Relaxed surfaces of Mn12Ge5 (R32)

Miller indices refer to the conventional cell with roughly a = 6.9 Å, c = 15.8 Å. A slab's termination, or an adsorbate's site, needn't be the most stable one. Unless it was free, the lattice is the bulk crystal's, which may come from another functional.

A (10-10) slab (20 Ge and 48 Mn atoms, net moment 52.9 μB), relaxed in RPBE with the first 34 atoms held:
68
Lattice="7.0458 0 0 0 16.2553 0 0 0 21.4388" pbc="T T F"
Mn 2.657 2.68 9.174
Mn 4.705 6.749 9.396
Mn 4.984 9.524 9.536
Mn 4.411 14.942 9.535
Ge 2.314 16.227 9.584
Ge 0 2.921 9.701
Mn 0 5.366 9.701
Ge 2.467 5.39 9.729
Ge 0 7.962 9.701
Mn 0 11.657 9.701
Mn 1.738 13.517 9.697
Mn 0 15.562 9.701
Ge 2.265 10.809 9.789
Mn 4.429 12.167 9.846
Mn 4.957 1.33 9.86
Mn 4.696 4.105 10.031
Mn 2.651 8.098 10.231
Mn 6.18 13.517 11.208
Mn 1.182 1.33 11.43
Mn 1.461 4.105 11.57
Mn 0.888 9.524 11.569
Ge 5.837 10.809 11.618
Ge 3.523 2.543 11.735
Mn 3.523 6.239 11.735
Mn 5.261 8.098 11.731
Mn 3.523 10.143 11.735
Ge 3.523 13.758 11.735
Mn 3.523 16.203 11.735
Ge 5.787 5.39 11.823
Ge 5.99 16.227 11.763
Mn 0.906 6.749 11.88
Mn 1.434 12.167 11.894
Mn 1.174 14.942 12.065
Mn 6.174 2.68 12.265
Ge 6.027 5.485 7.298
Mn 5.88 8.168 7.347
Mn 3.469 1.028 7.426
Mn 1.468 15.034 7.429
Mn 1.032 3.942 7.481
Mn 3.621 10.762 7.525
Ge 6.138 10.825 7.495
Mn 3.602 4.812 7.55
Ge 3.337 8.223 7.567
Mn 1.334 12.148 7.588
Ge 3.586 13.391 7.642
Ge 5.751 16.129 7.584
Mn 5.464 2.776 7.661
Mn 1.3 6.683 7.814
Mn 0.763 1.305 7.982
Mn 1.143 9.458 8.061
Mn 6.225 13.466 8.283
Mn 2.699 8.178 13.147
Mn 4.735 12.231 13.399
Mn 4.258 4.175 13.452
Mn 4.801 14.979 13.639
Mn 1.776 2.379 13.729
Mn 4.642 1.446 13.794
Ge 2.269 5.615 13.808
Mn 4.88 6.798 13.843
Ge 0.038 8.341 13.808
Mn 0.168 10.951 13.893
Ge 6.859 13.552 13.891
Mn 0.151 0.1 14.014
Mn 6.963 4.66 13.981
Mn 4.894 9.58 13.977
Ge 2.666 10.849 14.01
Mn 2.338 13.52 14.077
Ge 2.631 16.103 14.21

A (10-10) slab (20 Ge and 48 Mn atoms, net moment 53.6 μB), relaxed in RPBE with the first 34 atoms held:
68
Lattice="7.0458 0 0 0 16.2553 0 0 0 21.4388" pbc="T T F"
Ge 6.027 5.485 6.048
Mn 5.88 8.168 6.097
Mn 3.469 1.028 6.176
Mn 1.032 3.942 6.231
Ge 6.138 10.825 6.245
Mn 1.468 15.034 6.179
Mn 3.602 4.812 6.3
Ge 3.337 8.223 6.317
Mn 3.621 10.762 6.275
Mn 1.334 12.148 6.338
Ge 5.751 16.129 6.334
Mn 5.464 2.776 6.411
Ge 3.586 13.391 6.392
Mn 1.3 6.683 6.564
Mn 0.763 1.305 6.732
Mn 1.143 9.458 6.811
Mn 6.225 13.466 7.033
Mn 2.657 2.68 7.924
Mn 4.705 6.749 8.146
Mn 4.984 9.524 8.286
Mn 4.411 14.942 8.285
Ge 2.314 16.227 8.334
Mn 1.738 13.517 8.447
Ge 0 2.921 8.451
Mn 0 5.366 8.451
Ge 2.467 5.39 8.479
Ge 0 7.962 8.451
Ge 2.265 10.809 8.539
Mn 0 11.657 8.451
Mn 0 15.562 8.451
Mn 4.957 1.33 8.61
Mn 4.429 12.167 8.596
Mn 4.696 4.105 8.781
Mn 2.651 8.098 8.981
Mn 6.233 13.516 9.885
Mn 1.117 1.32 10.06
Mn 0.806 9.522 10.265
Ge 3.525 2.507 10.394
Mn 5.156 8.111 10.439
Ge 5.799 10.834 10.385
Ge 3.517 13.801 10.417
Mn 1.556 4.155 10.465
Mn 3.456 6.242 10.512
Ge 5.954 16.219 10.524
Ge 5.807 5.408 10.597
Mn 3.435 10.246 10.551
Mn 1.205 14.961 10.612
Mn 3.454 16.253 10.597
Mn 0.863 6.797 10.705
Mn 1.431 12.157 10.688
Mn 6.246 2.731 10.948
Mn 2.657 8.225 11.879
Mn 4.196 4.174 12.113
Mn 4.759 12.325 12.113
Mn 1.817 2.239 12.392
Mn 4.865 14.979 12.418
Ge 7.032 8.372 12.545
Mn 4.781 1.536 12.553
Ge 2.256 5.683 12.642
Mn 4.844 6.837 12.578
Mn 0.216 10.932 12.61
Ge 6.94 13.538 12.56
Mn 0.385 16.191 12.621
Mn 4.864 9.648 12.715
Mn 6.973 4.585 12.759
Ge 2.7 11.059 12.85
Mn 2.389 13.763 12.752
Ge 2.843 16.223 13.245

A (10-10) slab with C added as an adsorbate (1 C, 20 Ge and 48 Mn atoms, net moment 52.3 μB), relaxed in RPBE with the first 34 atoms held:
69
Lattice="7.0458 0 0 0 16.2553 0 0 0 21.4388" pbc="T T F"
Ge 2.631 16.103 5.979
Mn 2.338 13.52 6.111
Mn 0.151 0.1 6.175
Mn 6.963 4.66 6.208
Mn 4.894 9.58 6.212
Ge 2.666 10.849 6.179
Mn 4.88 6.798 6.345
Mn 0.168 10.951 6.296
Ge 6.859 13.552 6.297
Mn 4.642 1.446 6.395
Ge 2.269 5.615 6.381
Ge 0.038 8.341 6.381
Mn 1.776 2.379 6.459
Mn 4.801 14.979 6.55
Mn 4.258 4.175 6.737
Mn 4.735 12.231 6.79
Mn 2.699 8.178 7.042
Mn 6.174 2.68 7.924
Mn 1.174 14.942 8.124
Mn 0.906 6.749 8.309
Mn 1.434 12.167 8.295
Ge 5.787 5.39 8.366
Ge 5.99 16.227 8.425
Ge 3.523 2.543 8.454
Mn 3.523 6.239 8.454
Mn 5.261 8.098 8.458
Mn 3.523 10.143 8.454
Ge 3.523 13.758 8.454
Mn 3.523 16.203 8.454
Mn 1.461 4.105 8.619
Mn 0.888 9.524 8.62
Ge 5.837 10.809 8.571
Mn 1.182 1.33 8.759
Mn 6.18 13.517 8.981
Mn 2.688 8.08 9.925
Mn 4.691 4.092 10.156
Mn 4.99 1.313 10.336
Mn 4.405 12.187 10.344
Ge 7.026 2.938 10.357
Ge 7.019 7.93 10.413
Ge 2.298 10.78 10.43
Ge 2.487 5.349 10.549
Mn 7.017 5.389 10.497
Mn 7.042 11.614 10.49
Mn 1.707 13.55 10.463
Mn 7.03 15.584 10.523
Ge 2.34 0.024 10.635
Mn 5.069 9.581 10.718
Mn 4.401 14.961 10.698
Mn 2.583 2.679 10.756
Mn 4.654 6.705 10.929
Mn 6.224 13.463 11.892
Mn 1.092 9.441 12.081
Mn 0.852 1.4 12.274
Mn 1.266 6.713 12.4
Mn 5.654 2.714 12.482
Mn 0.946 4.051 12.491
Ge 3.571 13.407 12.543
Ge 3.328 8.303 12.578
Mn 1.329 12.159 12.586
Ge 5.776 16.217 12.608
Mn 3.554 1.276 12.705
Mn 3.522 4.323 12.724
Mn 3.626 10.814 12.704
C 2.271 2.72 12.849
Ge 5.894 5.354 12.815
Ge 6.152 10.841 12.753
Mn 1.472 15.041 12.757
Mn 5.898 8.107 12.859

A (10-10) slab (20 Ge and 48 Mn atoms, net moment 52.7 μB), relaxed in RPBE with the first 34 atoms held:
68
Lattice="7.0458 0 0 0 16.2553 0 0 0 21.4388" pbc="T T F"
Ge 2.631 16.103 5.979
Mn 2.338 13.52 6.111
Mn 0.151 0.1 6.175
Mn 6.963 4.66 6.208
Mn 4.894 9.58 6.212
Ge 2.666 10.849 6.179
Mn 4.88 6.798 6.345
Mn 0.168 10.951 6.296
Ge 6.859 13.552 6.297
Mn 4.642 1.446 6.395
Ge 2.269 5.615 6.381
Ge 0.038 8.341 6.381
Mn 1.776 2.379 6.459
Mn 4.801 14.979 6.55
Mn 4.258 4.175 6.737
Mn 4.735 12.231 6.79
Mn 2.699 8.178 7.042
Mn 6.174 2.68 7.924
Mn 1.174 14.942 8.124
Mn 0.906 6.749 8.309
Mn 1.434 12.167 8.295
Ge 5.787 5.39 8.366
Ge 5.99 16.227 8.425
Ge 3.523 2.543 8.454
Mn 3.523 6.239 8.454
Mn 5.261 8.098 8.458
Mn 3.523 10.143 8.454
Ge 3.523 13.758 8.454
Mn 3.523 16.203 8.454
Mn 1.461 4.105 8.619
Mn 0.888 9.524 8.62
Ge 5.837 10.809 8.571
Mn 1.182 1.33 8.759
Mn 6.18 13.517 8.981
Mn 2.704 8.081 9.934
Mn 4.686 4.077 10.109
Mn 5.003 1.313 10.347
Mn 4.403 12.179 10.342
Ge 7.029 2.959 10.354
Ge -0.001 7.933 10.416
Ge 2.296 10.775 10.429
Ge 2.492 5.36 10.506
Mn 7.026 5.377 10.51
Mn 7.039 11.607 10.496
Mn 1.69 13.542 10.466
Mn 7.005 15.571 10.532
Ge 2.339 0.033 10.631
Mn 5.082 9.569 10.718
Mn 4.375 14.93 10.671
Mn 2.575 2.749 10.868
Mn 4.697 6.692 10.901
Mn 6.217 13.453 11.894
Mn 0.709 1.327 12.114
Mn 1.122 9.427 12.095
Mn 1.328 6.704 12.374
Mn 5.6 2.801 12.479
Ge 3.57 13.395 12.545
Mn 3.656 4.603 12.633
Ge 3.36 8.266 12.602
Mn 1.336 12.149 12.587
Ge 5.662 16.205 12.615
Mn 3.441 1.395 12.74
Mn 1.074 3.915 12.657
Mn 3.64 10.791 12.696
Ge 6.169 10.819 12.757
Mn 1.473 15.053 12.751
Ge 6.051 5.433 12.921
Mn 5.922 8.111 12.856

A (10-10) slab (25 Ge and 60 Mn atoms, net moment 64.2 μB), relaxed in RPBE with the first 19 atoms held:
85
Lattice="7.0458 0 0 0 16.2553 0 0 0 23.4727" pbc="T T F"
Mn 2.651 8.098 10.231
Mn 6.18 13.517 11.208
Mn 1.182 1.33 11.43
Mn 1.461 4.105 11.57
Mn 0.888 9.524 11.569
Ge 5.837 10.809 11.618
Ge 3.523 2.543 11.735
Mn 3.523 6.239 11.735
Mn 5.261 8.098 11.731
Mn 3.523 10.143 11.735
Ge 3.523 13.758 11.735
Mn 3.523 16.203 11.735
Ge 5.787 5.39 11.823
Ge 5.99 16.227 11.763
Mn 0.906 6.749 11.88
Mn 1.434 12.167 11.894
Mn 1.174 14.942 12.065
Mn 6.174 2.68 12.265
Mn 2.657 8.098 13.242
Ge 6.571 5.365 6.717
Mn 5.994 7.871 7.377
Mn 1.467 15.044 7.433
Mn 3.46 1.396 7.519
Mn 3.651 10.763 7.519
Ge 6.175 10.755 7.451
Mn 1.459 3.892 7.558
Mn 4.175 5.518 7.597
Ge 3.466 8.201 7.561
Mn 1.33 12.136 7.608
Ge 5.657 16.244 7.575
Mn 5.626 3.059 7.678
Ge 3.558 13.389 7.656
Mn 1.418 6.766 7.851
Mn 1.186 9.393 8.01
Mn 0.722 1.352 8.066
Mn 6.203 13.441 8.315
Mn 2.587 2.646 9.45
Mn 6.785 5.452 9.354
Mn 5.021 9.528 9.483
Mn 4.376 14.95 9.527
Ge 2.308 -0.001 9.568
Ge 2.463 5.326 9.639
Mn 4.694 6.819 9.621
Mn 6.975 15.577 9.626
Mn 7.037 11.574 9.687
Mn 1.68 13.551 9.723
Mn 5.056 1.37 9.834
Ge 7.035 3.019 9.812
Ge 0.02 7.988 9.755
Ge 2.287 10.758 9.757
Mn 4.396 12.173 9.873
Mn 4.625 4.091 10.072
Mn 4.627 12.162 13.33
Mn 4.339 4.112 13.529
Mn 1.616 2.707 13.719
Ge 2.276 5.406 13.675
Ge 7.033 8.385 13.702
Ge 0.003 13.349 13.688
Mn 6.971 0.837 13.799
Mn 6.952 4.836 13.831
Ge 2.424 10.803 13.799
Mn 5.092 15.022 13.78
Ge 2.283 0.007 13.871
Mn 4.713 9.537 13.856
Mn 6.958 10.844 13.914
Mn 4.383 1.393 13.962
Mn 4.948 6.753 13.953
Mn 2.709 13.588 14.215
Mn 6.162 2.826 15.174
Mn 1.232 6.907 15.406
Mn 0.663 15.025 15.399
Mn 1.354 9.558 15.683
Mn 5.331 13.048 15.663
Ge 3.502 2.965 15.814
Ge 5.771 0.299 15.936
Mn 1.317 1.427 15.854
Mn 3.736 5.52 15.873
Ge 3.422 8.118 15.877
Mn 3.938 10.75 15.883
Mn 1.285 12.382 15.851
Mn 1.332 4.238 16.001
Mn 5.916 8.36 16.027
Mn 3.446 15.429 16.038
Ge 6.213 5.647 16.13
Ge 6.395 10.806 16.559

A (10-10) slab with H added as an adsorbate (25 Ge, 1 H and 60 Mn atoms, net moment 64 μB), relaxed in RPBE with the first 49 atoms held:
86
Lattice="7.0458 0 0 0 16.2553 0 0 0 23.4727" pbc="T T F"
Ge 6.571 5.365 5.467
Mn 5.994 7.871 6.127
Ge 6.175 10.755 6.201
Mn 1.467 15.044 6.183
Mn 3.46 1.396 6.269
Mn 1.459 3.892 6.308
Mn 4.175 5.518 6.347
Ge 3.466 8.201 6.311
Mn 3.651 10.763 6.269
Ge 5.657 16.244 6.325
Mn 5.626 3.059 6.428
Mn 1.33 12.136 6.358
Ge 3.558 13.389 6.406
Mn 1.418 6.766 6.601
Mn 0.722 1.352 6.816
Mn 1.186 9.393 6.76
Mn 6.203 13.441 7.065
Mn 6.785 5.452 8.104
Mn 2.587 2.646 8.2
Mn 5.021 9.528 8.233
Ge 2.308 -0.001 8.318
Mn 4.376 14.95 8.277
Ge 2.463 5.326 8.389
Mn 4.694 6.819 8.371
Mn 7.037 11.574 8.437
Mn 6.975 15.577 8.376
Ge 0.02 7.988 8.505
Ge 2.287 10.758 8.507
Mn 1.68 13.551 8.473
Mn 5.056 1.37 8.584
Ge 7.035 3.019 8.562
Mn 4.396 12.173 8.623
Mn 4.625 4.091 8.822
Mn 2.651 8.098 8.981
Mn 6.18 13.517 9.958
Mn 1.182 1.33 10.18
Mn 1.461 4.105 10.32
Mn 0.888 9.524 10.319
Ge 5.837 10.809 10.368
Ge 3.523 2.543 10.485
Mn 3.523 6.239 10.485
Mn 5.261 8.098 10.481
Mn 3.523 10.143 10.485
Ge 3.523 13.758 10.485
Mn 3.523 16.203 10.485
Ge 5.99 16.227 10.513
Ge 5.787 5.39 10.573
Mn 0.906 6.749 10.63
Mn 1.434 12.167 10.644
Mn 1.16 14.958 10.84
Mn 6.174 2.671 11.086
Mn 2.712 8.101 11.871
Mn 4.631 12.166 12.081
Mn 4.33 4.118 12.273
Ge 2.272 5.41 12.425
Ge 0.008 8.403 12.449
Mn 1.612 2.703 12.499
Ge 2.417 10.799 12.543
Ge 0.006 13.381 12.475
Mn 5.047 15.009 12.521
Ge 2.289 0.008 12.601
Mn 6.98 0.819 12.571
Mn 6.943 4.835 12.598
Mn 4.718 9.552 12.592
Mn 4.376 1.399 12.704
Mn 4.964 6.76 12.693
Mn 6.955 10.861 12.664
Mn 2.709 13.569 12.966
Mn 6.159 2.812 13.954
Mn 1.25 6.928 14.131
Mn 0.725 15.028 14.237
Mn 5.332 13.085 14.432
Mn 1.35 9.581 14.466
Ge 5.731 0.238 14.63
Ge 3.517 2.982 14.558
Mn 3.766 5.528 14.607
Ge 3.432 8.132 14.551
Mn 3.938 10.78 14.61
Mn 1.285 12.37 14.601
Mn 1.363 1.384 14.652
Mn 1.346 4.256 14.77
Mn 5.918 8.388 14.763
Mn 3.404 15.461 14.811
Ge 6.24 5.703 14.891
Ge 6.379 10.827 15.319
H 1.737 15.95 15.512

A (10-10) slab with H added as an adsorbate (25 Ge, 1 H and 60 Mn atoms, net moment 62.9 μB), relaxed in RPBE with the first 46 atoms held:
86
Lattice="7.0458 0 0 0 16.2553 0 0 0 23.4727" pbc="T T F"
Ge 6.395 10.806 5.664
Ge 6.213 5.647 6.093
Mn 1.332 4.238 6.222
Mn 5.916 8.36 6.195
Mn 3.446 15.429 6.185
Ge 5.771 0.299 6.287
Mn 3.736 5.52 6.35
Ge 3.422 8.118 6.346
Mn 3.938 10.75 6.34
Mn 1.317 1.427 6.369
Ge 3.502 2.965 6.408
Mn 1.285 12.382 6.371
Mn 1.354 9.558 6.54
Mn 5.331 13.048 6.56
Mn 1.232 6.907 6.817
Mn 0.663 15.025 6.824
Mn 6.162 2.826 7.049
Mn 2.709 13.588 8.008
Mn 4.383 1.393 8.261
Mn 4.948 6.753 8.27
Mn 6.958 10.844 8.309
Ge 2.283 0.007 8.352
Mn 6.971 0.837 8.424
Mn 6.952 4.836 8.392
Mn 4.713 9.537 8.367
Ge 2.424 10.803 8.424
Mn 5.092 15.022 8.443
Mn 1.616 2.707 8.503
Ge 2.276 5.406 8.548
Ge 7.033 8.385 8.52
Ge 0.003 13.349 8.535
Mn 4.339 4.112 8.693
Mn 4.627 12.162 8.893
Mn 2.657 8.098 8.981
Mn 6.174 2.68 9.958
Mn 1.174 14.942 10.158
Mn 0.906 6.749 10.343
Mn 1.434 12.167 10.329
Ge 5.787 5.39 10.4
Ge 3.523 2.543 10.488
Mn 3.523 6.239 10.488
Mn 5.261 8.098 10.492
Mn 3.523 10.143 10.488
Ge 3.523 13.758 10.488
Mn 3.523 16.203 10.488
Ge 5.99 16.227 10.459
Mn 0.983 9.568 10.558
Ge 5.854 10.737 10.596
Mn 1.548 4.179 10.68
Mn 1.161 1.334 10.793
Mn 6.226 13.484 11.113
Mn 2.634 8.101 11.93
Mn 4.622 4.106 12.141
Mn 4.415 12.168 12.329
Mn 5.085 1.387 12.394
Ge 0.01 3.067 12.394
Ge 0.025 8.068 12.423
Ge 2.304 10.769 12.469
Mn 0.002 11.534 12.537
Mn 1.723 13.539 12.494
Ge 2.484 5.354 12.625
Mn 4.693 6.847 12.59
Mn 6.97 15.578 12.583
Mn 4.939 9.524 12.726
Mn 4.401 14.953 12.689
Ge 2.299 16.214 12.668
Mn 2.613 2.618 12.788
Mn 6.76 5.498 12.887
Mn 6.178 13.429 13.978
Mn 0.712 1.37 14.12
Mn 1.214 9.403 14.211
Mn 1.408 6.81 14.352
Mn 5.624 3.091 14.528
Mn 1.449 3.913 14.644
Mn 4.201 5.568 14.636
Ge 3.549 13.395 14.555
Ge 5.673 16.236 14.649
Mn 3.472 1.358 14.719
Ge 3.474 8.212 14.651
Mn 3.651 10.78 14.703
Mn 1.307 12.149 14.7
Mn 6.003 7.907 14.793
Ge 6.176 10.697 14.757
Mn 1.365 15.025 14.797
H 0.351 13.603 15.381
Ge 6.586 5.402 15.513

A (10-10) slab with H added as an adsorbate (25 Ge, 1 H and 60 Mn atoms, net moment 65.3 μB), relaxed in RPBE with the first 49 atoms held:
86
Lattice="7.0458 0 0 0 16.2553 0 0 0 23.4727" pbc="T T F"
Ge 6.571 5.365 5.467
Mn 5.994 7.871 6.127
Ge 6.175 10.755 6.201
Mn 1.467 15.044 6.183
Mn 3.46 1.396 6.269
Mn 1.459 3.892 6.308
Mn 4.175 5.518 6.347
Ge 3.466 8.201 6.311
Mn 3.651 10.763 6.269
Ge 5.657 16.244 6.325
Mn 5.626 3.059 6.428
Mn 1.33 12.136 6.358
Ge 3.558 13.389 6.406
Mn 1.418 6.766 6.601
Mn 0.722 1.352 6.816
Mn 1.186 9.393 6.76
Mn 6.203 13.441 7.065
Mn 6.785 5.452 8.104
Mn 2.587 2.646 8.2
Mn 5.021 9.528 8.233
Ge 2.308 -0.001 8.318
Mn 4.376 14.95 8.277
Ge 2.463 5.326 8.389
Mn 4.694 6.819 8.371
Mn 7.037 11.574 8.437
Mn 6.975 15.577 8.376
Ge 0.02 7.988 8.505
Ge 2.287 10.758 8.507
Mn 1.68 13.551 8.473
Mn 5.056 1.37 8.584
Ge 7.035 3.019 8.562
Mn 4.396 12.173 8.623
Mn 4.625 4.091 8.822
Mn 2.651 8.098 8.981
Mn 6.18 13.517 9.958
Mn 1.182 1.33 10.18
Mn 1.461 4.105 10.32
Mn 0.888 9.524 10.319
Ge 5.837 10.809 10.368
Ge 3.523 2.543 10.485
Mn 3.523 6.239 10.485
Mn 5.261 8.098 10.481
Mn 3.523 10.143 10.485
Ge 3.523 13.758 10.485
Mn 3.523 16.203 10.485
Ge 5.99 16.227 10.513
Ge 5.787 5.39 10.573
Mn 0.906 6.749 10.63
Mn 1.434 12.167 10.644
Mn 1.145 14.957 10.886
Mn 6.168 2.678 11.073
Mn 2.709 8.098 11.891
Mn 4.641 12.16 12.121
Mn 4.331 4.117 12.288
Ge 2.274 5.411 12.426
Ge 7.029 8.363 12.444
Mn 1.62 2.711 12.476
Ge 2.422 10.775 12.533
Ge 7.041 13.31 12.454
Mn 5.104 15.029 12.535
Ge 2.29 0.027 12.627
Mn 6.973 0.837 12.557
Mn 6.953 4.829 12.578
Mn 7.011 10.813 12.571
Mn 4.389 1.396 12.726
Mn 4.932 6.747 12.697
Mn 4.742 9.588 12.724
Mn 2.705 13.584 12.995
Mn 6.16 2.833 13.939
Mn 1.213 6.893 14.139
Mn 0.662 15.023 14.131
Mn 1.25 9.548 14.429
Mn 5.333 13.139 14.461
Mn 1.309 1.429 14.612
Ge 3.499 2.963 14.575
Mn 3.715 5.533 14.649
Ge 3.36 8.141 14.582
Mn 1.226 12.314 14.603
Ge 5.789 0.306 14.708
Mn 3.677 10.838 14.745
Mn 1.331 4.228 14.762
Mn 5.861 8.235 14.792
Mn 3.442 15.519 14.793
Ge 6.207 5.601 14.876
Ge 6.18 10.754 15.046
H 2.452 11.671 15.691

A (10-10) slab (25 Ge and 60 Mn atoms, net moment 64.3 μB), relaxed in RPBE with the first 49 atoms held:
85
Lattice="7.0458 0 0 0 16.2553 0 0 0 23.4727" pbc="T T F"
Ge 6.571 5.365 5.467
Mn 5.994 7.871 6.127
Ge 6.175 10.755 6.201
Mn 1.467 15.044 6.183
Mn 3.46 1.396 6.269
Mn 1.459 3.892 6.308
Mn 4.175 5.518 6.347
Ge 3.466 8.201 6.311
Mn 3.651 10.763 6.269
Ge 5.657 16.244 6.325
Mn 5.626 3.059 6.428
Mn 1.33 12.136 6.358
Ge 3.558 13.389 6.406
Mn 1.418 6.766 6.601
Mn 0.722 1.352 6.816
Mn 1.186 9.393 6.76
Mn 6.203 13.441 7.065
Mn 6.785 5.452 8.104
Mn 2.587 2.646 8.2
Mn 5.021 9.528 8.233
Ge 2.308 -0.001 8.318
Mn 4.376 14.95 8.277
Ge 2.463 5.326 8.389
Mn 4.694 6.819 8.371
Mn 7.037 11.574 8.437
Mn 6.975 15.577 8.376
Ge 0.02 7.988 8.505
Ge 2.287 10.758 8.507
Mn 1.68 13.551 8.473
Mn 5.056 1.37 8.584
Ge 7.035 3.019 8.562
Mn 4.396 12.173 8.623
Mn 4.625 4.091 8.822
Mn 2.651 8.098 8.981
Mn 6.18 13.517 9.958
Mn 1.182 1.33 10.18
Mn 1.461 4.105 10.32
Mn 0.888 9.524 10.319
Ge 5.837 10.809 10.368
Ge 3.523 2.543 10.485
Mn 3.523 6.239 10.485
Mn 5.261 8.098 10.481
Mn 3.523 10.143 10.485
Ge 3.523 13.758 10.485
Mn 3.523 16.203 10.485
Ge 5.99 16.227 10.513
Ge 5.787 5.39 10.573
Mn 0.906 6.749 10.63
Mn 1.434 12.167 10.644
Mn 1.157 14.968 10.872
Mn 6.172 2.675 11.078
Mn 2.708 8.101 11.872
Mn 4.623 12.161 12.075
Mn 4.33 4.115 12.282
Ge 2.273 5.412 12.426
Ge 0.008 8.395 12.448
Ge 7.044 13.342 12.446
Mn 1.612 2.712 12.479
Ge 2.417 10.801 12.545
Mn 5.09 15.022 12.531
Ge 2.31 0.008 12.642
Mn 6.98 0.827 12.561
Mn 6.945 4.837 12.591
Mn 4.717 9.548 12.589
Mn 4.391 1.399 12.724
Mn 4.961 6.76 12.694
Mn 6.955 10.846 12.669
Mn 2.71 13.582 12.968
Mn 6.166 2.822 13.94
Mn 1.246 6.924 14.135
Mn 0.672 15.024 14.145
Mn 5.336 13.063 14.416
Mn 1.358 9.578 14.463
Mn 1.326 1.43 14.617
Ge 3.506 2.975 14.571
Mn 3.757 5.527 14.615
Ge 3.432 8.128 14.556
Mn 3.95 10.766 14.609
Mn 1.293 12.392 14.614
Ge 5.765 0.281 14.692
Mn 1.34 4.255 14.762
Mn 5.922 8.394 14.763
Mn 3.447 15.4 14.813
Ge 6.232 5.691 14.885
Ge 6.396 10.83 15.328

A (10-10) slab with N added as an adsorbate (25 Ge, 60 Mn and 1 N atoms, net moment 63.8 μB), relaxed in RPBE with the first 49 atoms held:
86
Lattice="7.0458 0 0 0 16.2553 0 0 0 23.4727" pbc="T T F"
Ge 6.571 5.365 5.467
Mn 5.994 7.871 6.127
Ge 6.175 10.755 6.201
Mn 1.467 15.044 6.183
Mn 3.46 1.396 6.269
Mn 1.459 3.892 6.308
Mn 4.175 5.518 6.347
Ge 3.466 8.201 6.311
Mn 3.651 10.763 6.269
Ge 5.657 16.244 6.325
Mn 5.626 3.059 6.428
Mn 1.33 12.136 6.358
Ge 3.558 13.389 6.406
Mn 1.418 6.766 6.601
Mn 0.722 1.352 6.816
Mn 1.186 9.393 6.76
Mn 6.203 13.441 7.065
Mn 6.785 5.452 8.104
Mn 2.587 2.646 8.2
Mn 5.021 9.528 8.233
Ge 2.308 -0.001 8.318
Mn 4.376 14.95 8.277
Ge 2.463 5.326 8.389
Mn 4.694 6.819 8.371
Mn 7.037 11.574 8.437
Mn 6.975 15.577 8.376
Ge 0.02 7.988 8.505
Ge 2.287 10.758 8.507
Mn 1.68 13.551 8.473
Mn 5.056 1.37 8.584
Ge 7.035 3.019 8.562
Mn 4.396 12.173 8.623
Mn 4.625 4.091 8.822
Mn 2.651 8.098 8.981
Mn 6.18 13.517 9.958
Mn 1.182 1.33 10.18
Mn 1.461 4.105 10.32
Mn 0.888 9.524 10.319
Ge 5.837 10.809 10.368
Ge 3.523 2.543 10.485
Mn 3.523 6.239 10.485
Mn 5.261 8.098 10.481
Mn 3.523 10.143 10.485
Ge 3.523 13.758 10.485
Mn 3.523 16.203 10.485
Ge 5.99 16.227 10.513
Ge 5.787 5.39 10.573
Mn 0.906 6.749 10.63
Mn 1.434 12.167 10.644
Mn 1.155 14.978 10.845
Mn 6.169 2.666 11.083
Mn 2.703 8.102 11.875
Mn 4.63 12.159 12.095
Mn 4.328 4.11 12.284
Ge 2.269 5.408 12.426
Ge 0.004 8.397 12.449
Ge 0 13.348 12.416
Mn 1.605 2.709 12.482
Mn 5.069 15.004 12.495
Ge 2.304 0.051 12.605
Mn 6.979 0.804 12.567
Mn 6.941 4.831 12.594
Mn 4.709 9.539 12.573
Ge 2.408 10.825 12.555
Mn 4.96 6.757 12.696
Mn 6.942 10.851 12.682
Mn 4.398 1.38 12.769
Mn 2.771 13.548 13.012
Mn 6.165 2.797 13.945
Mn 1.242 6.922 14.133
Mn 0.786 14.993 14.104
Mn 5.479 13.125 14.449
Mn 1.353 9.589 14.477
Mn 1.325 1.435 14.617
Ge 3.508 2.981 14.58
Mn 3.747 5.535 14.619
Ge 3.429 8.135 14.55
Mn 3.991 10.747 14.566
Ge 5.81 0.153 14.674
Mn 1.219 12.381 14.701
Mn 1.332 4.246 14.771
Mn 5.919 8.383 14.761
Mn 3.432 15.467 14.806
Ge 6.228 5.683 14.889
N 2.219 13.984 14.864
Ge 6.381 10.812 15.367
